Relaxed structures: Fm-3m Au(100) on I4/mmm CaO2(001)

5 cells of Au(100) on 4 of CaO2(001), with [031] along [100]; the film is strained by +0.7% and +0.7% in the plane and −1.2% along its normal. The learned potential PET-MAD placed the film on the substrate, for up to three pairs of terminations. DFT then relaxed up to 6 Å on each side of the interface, with the rest of the substrate held and the rest of the film rigid, and the same atoms of each slab alone.

The interface (Au30Ca24O48), relaxed in r2SCAN+rVV10:
102
Lattice="6.5462 0 0 0 6.5462 0 0 0 44.8" pbc="T T F"
O 3.271 3.264 7.048
O 6.544 3.264 7.048
O 3.271 6.537 7.048
O 6.544 6.537 7.048
Ca 1.634 1.629 7.87
Ca 4.907 1.629 7.87
Ca 1.634 4.902 7.87
Ca 4.907 4.902 7.87
O 0 3.267 8.557
O 3.273 3.267 8.557
O 0 6.54 8.557
O 3.273 6.54 8.557
O 1.622 1.641 10.409
O 4.895 1.641 10.409
O 1.622 4.914 10.409
O 4.895 4.914 10.409
Ca 3.264 0.001 11.171
Ca 6.537 0.001 11.171
Ca 3.264 3.274 11.171
Ca 6.537 3.274 11.171
O 1.637 1.637 11.907
O 4.91 1.637 11.907
O 1.637 4.91 11.907
O 4.91 4.91 11.907
O 0 0 13.72
O 3.273 0 13.72
O 0 3.273 13.72
O 3.273 3.273 13.72
Ca 1.637 1.637 14.472
Ca 4.91 1.637 14.472
Ca 1.637 4.91 14.472
Ca 4.91 4.91 14.472
O 0 0 15.224
O 3.273 0 15.224
O 0 3.273 15.224
O 3.273 3.273 15.224
O 1.637 1.637 17.037
O 4.91 1.637 17.037
O 1.637 4.91 17.037
O 4.91 4.91 17.037
Ca 0 0 17.789
Ca 3.273 0 17.789
Ca 0 3.273 17.789
Ca 3.273 3.273 17.789
O 1.637 1.637 18.541
O 4.91 1.637 18.541
O 1.637 4.91 18.541
O 4.91 4.91 18.541
O 0 0 20.354
O 3.273 0 20.354
O 0 3.273 20.354
O 3.273 3.273 20.354
Ca 1.643 1.616 21.104
Ca 4.919 1.624 21.103
Ca 1.652 4.885 21.105
Ca 4.928 4.893 21.101
O 0.025 3.234 21.845
O 3.297 3.239 21.845
O 0.031 6.505 21.845
O 3.303 6.51 21.846
O 4.98 1.593 23.664
O 1.69 1.704 23.667
O 4.86 4.843 23.668
O 1.567 4.957 23.672
Ca 6.542 6.544 24.346
Ca 0.007 3.269 24.432
Ca 3.284 3.262 24.355
Ca 3.274 6.537 24.367
O 1.573 1.534 25.171
O 4.832 1.686 25.172
O 1.739 4.823 25.174
O 4.994 4.981 25.174
Au 5.935 1.278 27.646
Au 2.011 2.611 27.644
Au 4.601 3.898 27.645
Au 0.675 5.234 27.642
Au 3.306 6.53 27.692
Au 1.333 0.644 29.644
Au 3.968 1.955 29.645
Au 0.033 3.256 29.629
Au 2.642 4.556 29.643
Au 5.279 5.865 29.644
Au 5.92 1.293 31.67
Au 1.994 2.596 31.671
Au 4.616 3.913 31.671
Au 0.691 5.217 31.672
Au 3.306 6.528 31.656
Au 1.341 0.635 33.688
Au 3.959 1.944 33.688
Au 0.032 3.253 33.688
Au 2.65 4.563 33.688
Au 5.269 5.872 33.688
Au 5.919 1.283 35.728
Au 1.991 2.592 35.728
Au 4.61 3.902 35.728
Au 0.682 5.211 35.728
Au 3.301 6.52 35.728
Au 1.337 0.629 37.736
Au 3.956 1.938 37.736
Au 0.028 3.248 37.736
Au 2.646 4.557 37.736
Au 5.265 5.866 37.736

The strained slab of Fm-3m Au(100) alone (Au30), relaxed in r2SCAN+rVV10:
30
Lattice="6.5462 0 0 0 6.5462 0 0 0 24" pbc="T T F"
Au 5.928 1.29 6.98
Au 2 2.598 6.979
Au 4.619 3.907 6.98
Au 0.692 5.216 6.98
Au 3.308 6.524 6.98
Au 1.343 0.634 8.966
Au 3.962 1.942 8.965
Au 0.034 3.253 8.967
Au 2.654 4.56 8.967
Au 5.271 5.871 8.965
Au 5.924 1.288 10.992
Au 1.996 2.597 10.992
Au 4.615 3.906 10.992
Au 0.687 5.216 10.992
Au 3.306 6.524 10.992
Au 1.34 0.632 13.013
Au 3.958 1.941 13.013
Au 0.031 3.25 13.013
Au 2.649 4.559 13.013
Au 5.268 5.869 13.013
Au 5.918 1.28 15.054
Au 1.99 2.589 15.054
Au 4.609 3.898 15.054
Au 0.681 5.208 15.054
Au 3.3 6.517 15.054
Au 1.336 0.626 17.062
Au 3.955 1.935 17.062
Au 0.027 3.245 17.062
Au 2.645 4.554 17.062
Au 5.264 5.863 17.062
